Relaxed structures: P63/mmc Re(0001) on P41212 SiO2(101)

6 cells of Re(0001) on 1 of SiO2(101), with [1-100] along [010]; the film is strained by +4.0% and +2.5% in the plane and −2.0% along its normal. The learned potential PET-MAD placed the film on the substrate, for up to three pairs of terminations. DFT then relaxed up to 6 Å on each side of the interface, with the rest of the substrate held and the rest of the film rigid, and the same atoms of each slab alone.

The strained slab of P63/mmc Re(0001) alone (Re36), relaxed in r2SCAN+rVV10:
36
Lattice="4.9536 0 0 0 8.4577 0 0 0 24" pbc="T T F"
Re 1.989 1.13 6.66
Re 4.465 2.54 6.66
Re 1.989 3.949 6.66
Re 4.465 5.36 6.661
Re 1.989 6.769 6.661
Re 4.466 8.179 6.661
Re 3.64 1.13 8.687
Re 1.163 2.539 8.687
Re 3.64 3.95 8.687
Re 1.163 5.359 8.687
Re 3.64 6.769 8.687
Re 1.163 8.178 8.687
Re 1.984 1.129 10.966
Re 4.461 2.538 10.966
Re 1.984 3.948 10.966
Re 4.461 5.357 10.966
Re 1.984 6.767 10.966
Re 4.461 8.177 10.966
Re 3.641 1.129 13.07
Re 1.164 2.538 13.07
Re 3.641 3.948 13.07
Re 1.164 5.357 13.07
Re 3.641 6.767 13.07
Re 1.164 8.177 13.07
Re 1.999 1.132 15.3
Re 4.476 2.541 15.3
Re 1.999 3.951 15.3
Re 4.476 5.361 15.3
Re 1.999 6.77 15.3
Re 4.476 8.18 15.3
Re 3.644 1.134 17.339
Re 1.167 2.543 17.339
Re 3.644 3.953 17.339
Re 1.167 5.362 17.339
Re 3.644 6.772 17.339
Re 1.167 8.182 17.339
